Relaxed surfaces of Tm6Cu2Al (Immm)

Miller indices refer to the conventional cell with roughly a = 9.2 Å, b = 9.6 Å, c = 10.0 Å. A slab's termination, or an adsorbate's site, needn't be the most stable one. Unless it was free, the lattice is the bulk crystal's, which may come from another functional.

A (114) slab (10 Al, 20 Cu and 60 Tm atoms), relaxed in r2SCAN+rVV10:
90
Lattice="13.1821 0 0 6.0384 14.0683 0 0 0 26.7054" pbc="T T F"
Tm 3.713 7.657 7.85
Cu 14.279 6.615 8.034
Tm 7.733 2.338 8.155
Tm 7.962 12.906 8.353
Tm 14.611 12.866 8.386
Tm 6.225 5.431 8.649
Al 3.209 4.728 8.685
Cu 6.296 8.311 8.667
Tm 11.35 14.06 8.716
Cu 13.327 1.008 8.783
Tm 14.245 9.532 8.767
Al 9.729 4.62 8.944
Tm 13.181 4.097 8.96
Tm 10.871 10.729 9.111
Cu 5.199 2.893 9.237
Tm 17.522 10.824 9.17
Tm 11.698 7.17 9.551
Tm 2.597 1.93 9.822
Tm 10.575 1.516 9.941
Cu 7.882 0.549 10.215
Tm 7.587 10.243 10.232
Tm 14.997 6.718 10.501
Tm 8.46 6.91 10.652
Cu 13.177 2.133 10.9
Tm 5.102 7.834 10.982
Cu 12.828 9.205 10.963
Al 9.508 12.725 11.026
Al 16.018 12.723 10.979
Tm 5.9 13.34 10.954
Tm 7.818 3.557 11.122
Tm 13.012 12.068 11.311
Tm 4.481 4.444 11.432
Tm 11.087 4.523 11.6
Cu 5.221 10.61 11.807
Tm 5.417 1.176 11.853
Tm 15.535 9.815 12.026
Tm 10.282 9.413 12.255
Tm 14.389 4.038 12.453
Cu 7.431 8.651 12.548
Tm 8.725 0.658 12.814
Tm 2.208 0.788 13.008
Tm 12.776 7.171 13.086
Tm 11.964 1.65 13.292
Cu 12.962 10.02 13.271
Cu 6.534 3.098 13.435
Al 3.157 6.559 13.353
Al 9.748 6.559 13.353
Tm 7.533 11.468 13.414
Tm 6.721 5.948 13.619
Tm 17.289 12.33 13.698
Tm 10.772 12.46 13.891
Cu 12.066 4.467 14.158
Tm 5.108 9.08 14.252
Tm 9.215 3.706 14.451
Tm 3.962 3.304 14.679
Cu 1.093 2.508 14.898
Tm 14.08 11.942 14.853
Tm 8.41 8.595 15.105
Tm 15.016 8.675 15.273
Tm 6.485 1.05 15.394
Tm 11.679 9.561 15.584
Al 3.479 0.395 15.727
Al 9.988 0.394 15.68
Cu 6.669 3.913 15.742
Tm 14.394 5.285 15.724
Cu 6.319 10.985 15.806
Tm 6.453 13.847 15.752
Tm 11.037 6.208 16.053
Tm 4.5 6.4 16.205
Tm 11.909 2.875 16.474
Cu 11.614 12.569 16.49
Tm 8.921 11.602 16.764
Tm 16.9 11.188 16.883
Tm 7.798 5.949 17.154
Tm 1.975 2.295 17.535
Cu 14.298 10.225 17.469
Tm 8.626 2.389 17.594
Tm 6.316 9.021 17.746
Al 9.768 8.498 17.762
Tm 5.252 3.587 17.939
Cu 6.17 12.111 17.923
Cu 13.201 4.808 18.039
Al 16.288 8.39 18.021
Tm 14.185 13.127 17.99
Tm 13.271 7.687 18.056
Tm 4.886 0.252 18.319
Tm 11.535 0.212 18.352
Tm 11.763 10.78 18.55
Cu 5.218 6.504 18.671
Tm 2.601 5.461 18.855

A (323) slab (12 Al, 24 Cu and 72 Tm atoms), relaxed in r2SCAN+rVV10 with the first 39 atoms held:
108
Lattice="13.4559 0 0 0.5417 15.7688 0 0 0 27.3924" pbc="T T F"
Tm 8.465 14.848 11.65
Tm 11.177 8.134 11.743
Al 9.821 11.491 11.696
Tm 1.199 8.11 12.038
Cu 6.186 4.362 12.051
Tm 4.449 9.292 12.287
Cu 2.215 11.147 12.429
Tm 7.926 9.08 12.495
Tm 12.977 11.122 12.481
Tm 3.704 5.818 12.583
Al 12.914 5.759 12.708
Tm 8.669 5.701 12.832
Tm 12.851 0.397 12.934
Tm 4.446 2.439 12.921
Cu 10.157 0.372 12.987
Tm 7.923 2.226 13.129
Tm 11.174 3.409 13.377
Cu 6.186 7.157 13.364
Al 2.551 0.028 13.719
Tm 1.196 3.385 13.673
Tm 4.449 12.439 13.766
Cu 12.914 8.668 14.075
Tm 7.926 12.415 14.062
Tm 11.177 13.598 14.31
Tm 1.199 13.386 14.518
Tm 6.249 15.428 14.505
Cu 8.943 15.452 14.452
Tm 10.432 10.123 14.606
Al 6.186 10.065 14.731
Tm 11.174 6.744 14.944
Tm 1.941 10.006 14.856
Cu 3.429 4.678 15.01
Tm 6.123 4.702 14.957
Tm 1.196 6.532 15.152
Tm 4.446 7.715 15.4
Cu 12.914 11.462 15.388
Al 9.279 4.333 15.743
Tm 7.923 7.69 15.696
Tm 10.635 0.976 15.789
Al 10.007 2.632 7.937
Tm 11.712 15.378 7.92
Tm 1.788 15.361 8.098
Cu 6.736 11.73 8.279
Tm 4.44 0.627 8.4
Cu 2.284 2.479 8.415
Tm 7.962 0.491 8.5
Tm 12.932 2.562 8.511
Tm 4.187 13.019 8.562
Al 13.516 12.903 8.659
Tm 9.254 12.864 8.835
Tm 13.502 7.485 8.904
Tm 4.947 9.641 8.918
Cu 10.776 7.826 9.04
Tm 8.421 9.425 9.148
Cu 6.741 14.251 9.239
Tm 11.73 10.526 9.313
Tm 1.73 10.506 9.728
Tm 4.426 3.856 9.773
Al 3.118 7.278 9.838
Tm 7.989 3.85 9.938
Cu 12.935 0.117 10.034
Tm 11.207 5.025 10.225
Cu 8.966 6.896 10.372
Tm 1.243 4.818 10.472
Tm 6.197 6.875 10.517
Tm 10.402 1.549 10.59
Al 6.213 1.514 10.669
Tm 1.969 1.451 10.799
Cu 3.96 11.783 10.893
Tm 6.662 11.867 10.947
Tm 11.71 13.878 10.927
Tm 1.765 13.689 11.137
Tm 5.006 14.889 11.346
Cu 12.953 2.935 11.355
Tm 0.64 0.929 16.088
Cu 6.204 12.97 16.155
Tm 3.881 2.131 16.304
Tm 7.363 1.96 16.516
Cu 1.681 4.039 16.54
Tm 12.437 3.953 16.498
Tm 3.678 14.373 16.649
Tm 8.724 14.324 16.834
Al 12.88 14.311 16.771
Tm 12.892 8.96 16.923
Tm 4.428 11.031 16.979
Cu 10.137 8.981 17.114
Tm 7.874 10.764 17.114
Cu 6.214 15.575 17.37
Tm 11.133 11.96 17.466
Al 2.536 8.559 17.604
Tm 3.893 5.35 17.697
Tm 1.218 11.966 17.662
Tm 7.368 5.292 18.127
Cu 12.357 1.539 18.197
Tm 10.671 6.392 18.283
Cu 8.336 8.002 18.403
Tm 0.687 6.191 18.519
Tm 5.625 8.35 18.518
Tm 9.853 2.939 18.633
Al 5.502 3.003 18.814
Tm 1.482 2.788 18.852
Tm 11.145 15.371 18.932
Cu 3.427 13.329 19.02
Tm 6.242 13.251 18.959
Tm 1.207 15.184 19.043
Cu 12.373 4.087 19.158
Tm 3.922 0.451 19.349
Tm 7.296 0.647 19.502

A (321) slab (10 Al, 20 Cu and 60 Tm atoms), relaxed in r2SCAN+rVV10 with the first 30 atoms held:
90
Lattice="8.24 0 0 -1.8617 21.003 0 0 0 27.3355" pbc="T T F"
Tm 3.467 10.942 11.59
Tm 5.756 8.327 11.685
Cu -0.495 14.806 11.67
Cu 6.385 10.987 11.806
Tm 3.138 17.854 12.02
Tm 2.332 14.284 12.095
Tm 0.086 19.502 12.244
Al 2.304 1.455 12.611
Tm 2.662 4.411 12.978
Tm 0.415 9.629 13.127
Tm -0.391 6.06 13.202
Cu 4.602 12.927 13.416
Tm 5.232 15.587 13.537
Cu 3.243 9.108 13.552
Tm -0.719 12.972 13.632
Tm 2.865 20.935 13.794
Tm 0.325 16.469 13.908
Al 5.715 18.702 13.851
Tm 5.771 3.429 14.07
Tm 8.06 0.815 14.165
Cu 1.809 7.293 14.151
Cu 0.449 3.474 14.287
Tm 5.442 10.342 14.501
Tm 4.637 6.772 14.576
Tm 2.39 11.99 14.725
Al 2.747 14.946 15.091
Tm 3.104 17.902 15.458
Tm 2.719 2.117 15.607
Tm 0.052 19.55 15.682
Cu 6.907 5.414 15.896
Tm 4.718 0.162 8.234
Al 6.713 16.429 8.161
Tm 5.934 19.388 8.164
Tm 5.85 3.601 8.327
Tm 2.386 9.847 8.62
Cu 0.273 3.27 8.726
Cu 1.868 7.133 8.731
Tm 4.757 7.113 8.705
Cu 7.112 1.248 9.049
Tm 0.523 14.53 9.022
Tm 0.853 18.415 9.025
Tm 5.809 10.564 9.051
Tm 3.686 16.094 9.123
Al 3.018 12.815 9.194
Tm 2.684 4.385 9.49
Cu 3.657 18.839 9.486
Tm 1.719 0.806 9.644
Tm -0.408 5.907 9.777
Al -0.086 8.829 9.916
Tm 0.388 11.76 10.593
Tm 5.599 13.631 10.633
Tm 6.363 17.218 10.877
Cu 2.181 20.473 10.864
Cu 0.983 16.604 10.952
Tm 4.731 2.119 11.062
Tm 5.164 20.556 11.164
Al 5.218 5.231 11.315
Tm 2.396 7.458 11.32
Tm -0.125 2.951 11.406
Cu 5.554 1.602 16.028
Tm -0.717 8.102 16.029
Tm 1.555 5.469 16.104
Tm 5.144 13.457 16.323
Tm 2.643 8.943 16.38
Al -0.191 11.174 16.388
Tm 0.285 14.284 16.609
Tm 6.195 16.859 16.567
Cu 2.197 20.804 16.702
Cu 0.892 16.962 16.827
Tm 5.023 20.241 16.926
Tm 7.748 2.819 16.976
Tm 4.666 4.577 17.143
Al 5.116 7.541 17.768
Tm 5.44 10.47 17.927
Tm 3.169 15.574 18.078
Tm 2.319 12.002 18.207
Cu -0.75 18.681 18.234
Tm 1.453 0.437 18.497
Al 2.12 3.53 18.512
Tm 2.062 18.942 18.563
Tm 4.724 1.631 18.67
Tm 7.477 5.844 18.652
Cu 5.955 15.151 18.697
Tm 0.279 9.271 19.019
Cu 3.16 9.256 18.974
Cu 4.715 13.075 19.01
Tm 2.653 6.54 19.072
Tm -0.838 12.816 19.342
Tm 0.083 16.275 19.42
Tm 5.236 17.898 19.514

A (231) slab (10 Al, 20 Cu and 60 Tm atoms), relaxed in r2SCAN+rVV10 with the first 28 atoms held:
90
Lattice="8.24 0 0 1.4196 20.6883 0 0 0 27.4921" pbc="T T F"
Tm 5.442 4.236 11.743
Tm 7.535 6.961 11.888
Al 2.083 12.155 12.287
Tm 4.87 17.35 12.686
Tm 6.964 20.074 12.832
Tm 4.694 10.551 13.094
Cu 3.242 4.655 13.242
Tm 0.414 3.983 13.27
Tm 1.584 9.11 13.38
Cu 6.384 2.105 13.513
Al 7.355 15.905 13.547
Tm 1.537 17.833 13.513
Cu 6.906 9.017 13.58
Tm 4.933 13.976 13.58
Tm 3.466 2.011 13.713
Tm 4.636 7.139 13.823
Cu 1.809 6.466 13.851
Tm 0.357 0.57 13.999
Tm 7.746 11.736 14.261
Tm 1.6 14.46 14.407
Al 4.387 19.655 14.806
Tm 5.755 4.161 15.205
Tm 7.849 6.885 15.35
Tm 6.998 18.051 15.612
Tm 2.719 11.483 15.788
Cu 5.546 12.155 15.761
Tm 3.889 16.61 15.898
Cu 8.689 9.605 16.031
Tm 0.324 2.461 7.791
Tm 2.526 5.073 7.831
Tm 1.555 16.206 8.228
Tm 5.473 9.694 8.326
Tm 6.601 14.728 8.304
Al 2.715 0.851 8.437
Cu 8.506 10.333 8.423
Tm 5.074 2.812 8.632
Cu 3.256 7.714 8.642
Tm 8.567 7.642 8.709
Tm 1.757 19.722 8.676
Tm 1.552 12.877 8.789
Cu 3.814 14.804 8.84
Cu 7.059 12.134 8.941
Tm 5.471 6.213 8.99
Tm 4.605 17.497 9.225
Tm 6.688 20.234 9.375
Al 8.112 4.674 9.869
Tm 2.517 9.867 10.186
Tm 4.683 12.555 10.292
Tm 2.398 3.06 10.588
Cu 2.36 17.82 10.64
Tm 7.558 1.631 10.848
Tm 7.746 17.201 10.755
Cu 5.499 15.31 10.879
Al 5.021 8.39 11.013
Tm 7.462 10.302 10.991
Cu 4.693 1.535 11.136
Tm 2.614 6.45 11.055
Tm 2.565 15.184 11.267
Cu 9.187 19.657 11.327
Tm 3.79 20.303 11.31
Tm 7.701 13.768 11.429
Tm 2.434 4.662 16.038
Tm 5.82 0.811 16.096
Al 8.258 2.731 16.079
Cu 9.205 16.519 16.178
Tm 5.768 9.51 16.252
Tm 6.929 14.613 16.384
Tm 2.688 8.031 16.501
Cu 4.06 13.957 16.483
Tm 1.782 19.242 16.778
Tm 2.523 1.264 16.898
Al 5.205 6.444 17.221
Tm 8.037 11.596 17.776
Tm 1.791 14.336 17.905
Tm 7.832 4.9 18.115
Cu 7.654 19.647 18.134
Cu 2.61 17.065 18.272
Tm 4.905 18.966 18.272
Tm 4.73 3.468 18.374
Cu 1.802 3.398 18.456
Tm 8.255 8.285 18.471
Tm 4.817 12.149 18.504
Al 2.413 10.241 18.624
Cu 4.808 0.781 18.667
Tm 7.819 1.404 18.756
Tm 8.028 16.988 18.818
Tm 4.868 15.643 18.999
Tm 2.553 6.034 19.265
Tm 4.787 8.645 19.3
Al 7.291 14.026 19.371

A (213) slab (8 Al, 16 Cu and 48 Tm atoms), relaxed in r2SCAN+rVV10 with the first 32 atoms held:
72
Lattice="8.24 0 0 -2.3047 20.2514 0 0 0 25.3632" pbc="T T F"
Tm -0.118 12.966 10.88
Cu 6.906 7.881 11.091
Tm 5.465 2.495 11.197
Tm 1.584 7.672 11.164
Cu -0.938 15.741 11.154
Tm 2.253 0.951 11.294
Tm 4.789 13.738 11.446
Al 2.525 19.196 11.509
Tm 2.566 4.402 11.572
Tm 5.102 17.189 11.724
Tm 1.889 15.645 11.82
Cu 0.053 2.399 11.863
Cu 0.449 10.259 11.926
Tm 5.77 10.468 11.854
Tm 7.473 5.174 12.137
Tm 4.694 7.241 12.568
Al 2.304 12.735 12.795
Tm -0.086 18.23 13.022
Tm 7.68 0.045 13.453
Cu 6.86 2.819 13.727
Tm -1.162 15.002 13.737
Cu 4.159 15.211 13.664
Tm 2.719 9.826 13.77
Tm -0.494 8.281 13.866
Tm 4.347 0.817 14.018
Al 2.083 6.275 14.081
Tm -0.181 11.732 14.144
Tm 4.66 4.268 14.297
Tm 1.447 2.724 14.393
Cu 5.546 9.73 14.436
Tm 3.024 17.798 14.426
Cu 5.942 17.59 14.499
Al 5.54 18.369 7.855
Tm 5.642 3.559 8.03
Tm 2.683 5.583 8.435
Cu 1.369 0.16 8.556
Tm 4.321 0.304 8.65
Cu 1.779 8.317 8.639
Tm 6.038 15.257 8.741
Tm 2.692 13.723 8.773
Tm -0.645 6.348 8.913
Tm 3.056 17.206 8.968
Tm -0.449 9.98 9.209
Al 5.291 11.905 9.17
Tm 0.476 3.002 9.263
Cu 3.378 2.972 9.303
Tm 4.621 8.361 9.324
Cu 0.688 15.48 9.302
Tm -0.3 18.058 9.719
Tm 5.063 20.196 10.071
Al 5.065 5.429 10.232
Tm 2.672 10.871 10.465
Tm 4.719 12.463 14.738
Tm 1.943 14.575 15.143
Al -0.455 20.031 15.357
Tm -0.522 5.298 15.624
Tm 4.919 7.361 15.952
Tm 6.564 2.081 16.266
Cu 3.64 2.296 16.324
Cu 3.897 9.907 16.31
Tm 0 17.104 16.262
Al -0.687 13.56 16.428
Tm 5.067 15.484 16.386
Tm 1.496 8.273 16.606
Tm 5.298 19.066 16.705
Tm 6.747 10.409 16.801
Tm 1.904 11.673 16.811
Cu 5.273 4.558 16.889
Tm 2.561 4.889 16.9
Cu 2.842 17.13 16.948
Tm 1.95 19.871 17.138
Tm 1.356 1.641 17.584

A (121) slab (12 Al, 24 Cu and 72 Tm atoms), relaxed in r2SCAN+rVV10 with the first 38 atoms held:
108
Lattice="13.4559 0 0 1.0835 16.4443 0 0 0 26.9403" pbc="T T F"
Tm 9.01 5.092 11.53
Tm 9.552 13.315 11.53
Tm 5.532 5.259 11.776
Tm 6.074 13.481 11.776
Tm 3.024 2.605 12.024
Tm 3.566 10.827 12.024
Al 7.27 2.717 12.104
Al 7.811 10.939 12.104
Tm 11.515 2.829 12.184
Tm 12.057 11.051 12.184
Tm 9.007 0.175 12.432
Tm 9.549 8.397 12.432
Tm 5.529 0.342 12.678
Tm 6.071 8.564 12.678
Cu 0.542 1.824 13.363
Cu 1.083 10.046 13.363
Tm 0.604 4.744 13.542
Tm 2.821 7.657 13.476
Tm 1.146 12.966 13.542
Tm 3.362 15.879 13.476
Cu 3.299 4.791 13.576
Tm 12.799 7.943 13.553
Cu 3.841 13.014 13.576
Tm 13.341 16.166 13.553
Al 10.905 5.452 14.044
Al 11.446 13.674 14.044
Tm 9.01 2.96 14.536
Cu 5.054 6.112 14.513
Tm 7.749 6.159 14.546
Tm 9.552 11.183 14.536
Cu 5.596 14.334 14.513
Tm 8.29 14.382 14.546
Tm 5.532 3.247 14.612
Tm 6.074 11.469 14.612
Cu 7.27 0.858 14.725
Cu 7.811 9.08 14.725
Tm 2.282 2.34 15.41
Tm 2.824 10.562 15.41
Tm 2.884 16.094 7.792
Tm 12.094 8.065 8.059
Al 1.078 13.808 8.126
Tm 12.782 16.279 8.051
Tm 9.615 5.267 8.206
Tm 10.212 13.496 8.223
Tm 4.61 5.641 8.428
Al 0.698 5.746 8.359
Tm 5.324 13.671 8.369
Tm 2.749 11.192 8.64
Tm 2.226 3.093 8.755
Tm 12.311 3.197 8.846
Tm 12.803 11.4 8.935
Cu 7.168 4.635 9.474
Cu 7.754 12.803 9.5
Tm 9.078 2.178 9.611
Tm 5.512 2.502 9.646
Tm 9.576 10.392 9.588
Tm 7.282 7.446 9.732
Cu 9.978 7.441 9.72
Tm 6.016 10.681 9.704
Tm 7.843 15.671 9.725
Cu 10.544 15.658 9.737
Al 4.704 16.367 10.248
Al 4.203 8.166 10.278
Tm 1.049 8.795 10.527
Tm 0.468 0.688 10.645
Cu 11.217 0.667 10.589
Cu 11.768 8.895 10.595
Tm 12.229 6.024 10.738
Tm 2.801 13.917 10.657
Tm 2.304 5.709 10.785
Tm 12.77 14.247 10.756
Cu 0.541 3.581 10.915
Cu 1.109 11.686 10.954
Tm 12.264 2.512 15.702
Tm 12.836 10.75 15.685
Tm 10.299 8.098 15.921
Tm 10.9 16.401 15.917
Tm 4.805 0.098 15.994
Al 1.108 8.175 15.994
Tm 5.33 8.331 15.994
Al 1.663 16.383 15.977
Tm 2.836 5.647 16.271
Tm 3.375 13.856 16.283
Tm 12.785 5.762 16.519
Tm 13.279 14.07 16.648
Cu 7.846 7.365 17.011
Cu 8.45 15.652 17.047
Tm 10.067 13.129 17.141
Tm 9.523 4.925 17.343
Tm 7.271 2.047 17.403
Tm 7.789 10.215 17.446
Cu 10.604 10.404 17.352
Tm 5.982 5.333 17.453
Tm 6.573 13.587 17.47
Al 4.198 2.843 17.598
Al 4.738 11.066 17.606
Cu 10.061 2.044 17.732
Cu 11.913 3.567 18.205
Cu 12.419 11.754 18.207
Tm 2.531 0.296 18.298
Cu 1.154 6.532 18.28
Tm 3.018 8.517 18.307
Cu 1.758 14.741 18.337
Tm 12.519 0.65 18.423
Tm 1.224 3.566 18.41
Tm 12.904 8.795 18.396
Tm 1.743 11.759 18.408
Tm 10.268 16.03 18.976

A (012) slab (10 Al, 20 Cu and 60 Tm atoms), relaxed in r2SCAN+rVV10 with the first 34 atoms held:
90
Lattice="9.1237 0 0 0 21.4459 0 0 0 26.2698" pbc="T T F"
Tm 0 9.937 11.095
Tm 2 4.619 11.236
Tm 7.124 4.619 11.236
Cu 0 15.515 11.326
Tm 0 20.563 11.281
Tm 2.777 1.142 11.38
Tm 6.346 1.142 11.38
Al 4.562 6.162 12.038
Al 4.562 16.885 12.038
Tm 2.777 11.181 12.696
Tm 6.346 11.181 12.696
Cu 0 18.254 12.75
Tm 2 7.704 12.84
Tm 7.124 7.704 12.84
Tm 0 13.206 12.794
Tm 0 2.387 12.981
Cu 0 5.611 13.098
Cu 4.562 0.211 13.172
Tm 4.562 3.435 13.289
Tm 2.562 19.563 13.43
Tm 6.561 19.563 13.43
Cu 4.562 9.013 13.52
Tm 4.562 14.061 13.475
Tm 1.784 16.086 13.574
Tm 7.339 16.086 13.574
Al 0 10.383 14.232
Al 0 21.106 14.232
Tm 1.784 4.68 14.89
Tm 7.339 4.68 14.89
Cu 4.562 11.753 14.944
Tm 2.562 1.203 15.034
Tm 6.561 1.203 15.034
Tm 4.562 6.705 14.988
Tm 4.562 17.331 15.175
Al 4.562 19.332 7.892
Tm 2.859 2.647 8.462
Tm 6.265 2.647 8.462
Cu 0 10.151 8.537
Tm 0 4.797 8.56
Tm 0 15.487 8.625
Tm 1.973 20.695 8.593
Tm 7.151 20.695 8.593
Cu 4.562 0.371 8.824
Cu 4.562 13.562 8.838
Cu 0 18.645 8.751
Tm 4.562 16.473 8.902
Tm 4.562 5.654 9.1
Tm 2.602 11.254 9.121
Tm 6.522 11.254 9.121
Tm 1.74 7.757 9.216
Tm 7.384 7.757 9.216
Al 0 12.676 9.738
Al 0 1.931 9.78
Tm 1.801 17.695 10.521
Tm 7.323 17.695 10.521
Cu 4.562 3.443 10.556
Tm 2.563 14.232 10.699
Tm 6.56 14.232 10.699
Tm 4.562 19.712 10.702
Tm 4.562 8.902 10.809
Cu 4.562 12.154 10.825
Cu 0 6.658 10.894
Cu 0 15.03 15.411
Cu 4.562 20.62 15.42
Tm 0 18.352 15.466
Tm 0 7.541 15.637
Tm 2.007 13.034 15.588
Tm 7.116 13.034 15.588
Tm 2.784 9.564 15.711
Tm 6.34 9.564 15.711
Cu 0 2.51 15.805
Al 4.562 3.932 16.485
Al 4.562 14.614 16.574
Tm 2.737 19.461 17.085
Tm 6.387 19.461 17.085
Tm 0 0.132 17.198
Cu 0 5.174 17.152
Tm 1.882 16.105 17.188
Tm 7.241 16.105 17.188
Tm 0 10.677 17.324
Cu 0 13.619 17.424
Cu 4.562 8.629 17.517
Tm 4.562 1.044 17.652
Tm 2.519 6.674 17.682
Tm 6.605 6.674 17.682
Tm 4.562 11.744 17.658
Cu 4.562 17.098 17.718
Tm 1.793 3.192 17.832
Tm 7.331 3.192 17.832
Al 0 18.567 18.269

A (011) slab (4 Al, 8 Cu and 24 Tm atoms), relaxed in r2SCAN+rVV10 with the first 14 atoms held:
36
Lattice="8.24 0 0 -3.1889 7.5979 0 0 0 28.5545" pbc="T T F"
Cu -1.38 6.396 11.906
Tm -0.767 3.586 12.331
Tm 1.447 6.917 12.331
Tm 1.584 1.089 13.306
Tm 4.66 5.715 13.306
Cu 6.906 0.887 13.394
Tm 4.694 2.358 14.048
Al 2.083 4.093 14.507
Tm -0.528 5.829 14.966
Cu -2.74 7.3 15.619
Tm -0.494 2.471 15.707
Tm 2.581 7.097 15.707
Tm 2.719 1.269 16.682
Tm 4.933 4.6 16.682
Al 8.06 0.119 8.044
Tm 5.529 1.802 8.116
Tm 0.355 3.033 8.883
Tm 2.392 6.097 8.883
Cu 3.351 3.25 9
Tm 2.621 0.567 9.766
Tm 5.543 4.962 9.766
Cu 0.186 5.354 10.333
Tm 7.548 0.46 10.801
Al 5.03 2.134 11.031
Tm 2.547 3.785 11.417
Cu 5.555 1.785 17.165
Tm 1.597 4.416 17.596
Al -0.875 6.06 17.946
Tm 8.057 0.121 18.19
Cu 4 2.819 18.707
Tm 4.671 0.012 19.218
Tm 6.848 3.286 19.218
Cu 0.843 4.917 20.044
Tm 1.836 2.123 20.082
Tm 3.804 5.083 20.082
Tm -1.282 6.33 20.831

A (012) slab (10 Al, 20 Cu and 60 Tm atoms), relaxed in r2SCAN+rVV10 with the first 29 atoms held:
90
Lattice="9.1237 0 0 0 21.4459 0 0 0 25.6121" pbc="T T F"
Cu 0 5.611 10.904
Cu 4.562 0.211 10.978
Tm 4.562 3.435 11.095
Tm 2.562 19.563 11.236
Tm 6.561 19.563 11.236
Cu 4.562 9.013 11.326
Tm 4.562 14.061 11.281
Tm 1.784 16.086 11.38
Tm 7.339 16.086 11.38
Al 0 10.383 12.038
Al 0 21.106 12.038
Tm 1.784 4.68 12.696
Tm 7.339 4.68 12.696
Cu 4.562 11.753 12.75
Tm 2.562 1.203 12.84
Tm 6.561 1.203 12.84
Tm 4.562 6.705 12.794
Tm 4.562 17.331 12.981
Cu 4.562 20.555 13.098
Cu 0 15.155 13.172
Tm 0 18.379 13.289
Tm 2 13.061 13.43
Tm 7.124 13.061 13.43
Cu 0 2.511 13.52
Tm 0 7.559 13.475
Tm 2.777 9.584 13.574
Tm 6.346 9.584 13.574
Al 4.562 3.881 14.232
Al 4.562 14.604 14.232
Al 0 12.805 7.906
Al 0 2.185 8.001
Cu 4.562 3.634 8.546
Tm 1.712 17.582 8.477
Tm 7.412 17.582 8.477
Tm 4.562 8.959 8.618
Tm 2.593 14.181 8.59
Tm 6.531 14.181 8.59
Tm 4.562 19.714 8.601
Cu 4.562 12.129 8.757
Cu 0 15.308 8.836
Cu 0 7.01 8.871
Tm 0 9.928 8.903
Tm 1.89 4.627 9.079
Tm 7.234 4.627 9.079
Tm 0 20.66 9.055
Tm 2.759 1.269 9.202
Tm 6.365 1.269 9.202
Al 4.562 6.124 9.704
Al 4.562 16.856 9.782
Tm 2.756 11.177 10.517
Tm 6.368 11.177 10.517
Cu 0 18.39 10.549
Tm 2.002 7.685 10.698
Tm 7.121 7.685 10.698
Tm 0 13.208 10.706
Tm 0 2.406 10.797
Tm 2.78 19.666 14.912
Tm 6.344 19.666 14.912
Tm 0 0.151 14.978
Cu 0 5.227 15.004
Tm 2.038 16.146 15.038
Tm 7.086 16.146 15.038
Tm 0 10.749 15.127
Cu 0 14.119 15.37
Cu 4.562 8.582 15.451
Tm 4.562 11.857 15.457
Tm 4.562 1.051 15.644
Tm 2.563 6.502 15.587
Tm 6.56 6.502 15.587
Tm 1.764 3.035 15.708
Tm 7.36 3.035 15.708
Cu 4.562 17.484 15.807
Al 0 18.847 16.486
Al 0 8.031 16.563
Tm 1.743 12.98 17.023
Tm 7.381 12.98 17.023
Tm 2.599 9.483 17.136
Tm 6.525 9.483 17.136
Tm 4.562 15.156 17.158
Cu 4.562 20.136 17.182
Tm 4.562 4.144 17.319
Cu 4.562 7.106 17.427
Cu 0 2.122 17.545
Tm 2.041 0.174 17.691
Tm 7.083 0.174 17.691
Tm 0 5.199 17.684
Cu 0 10.589 17.704
Tm 0 15.947 17.667
Tm 2.769 18.138 17.85
Tm 6.354 18.138 17.85
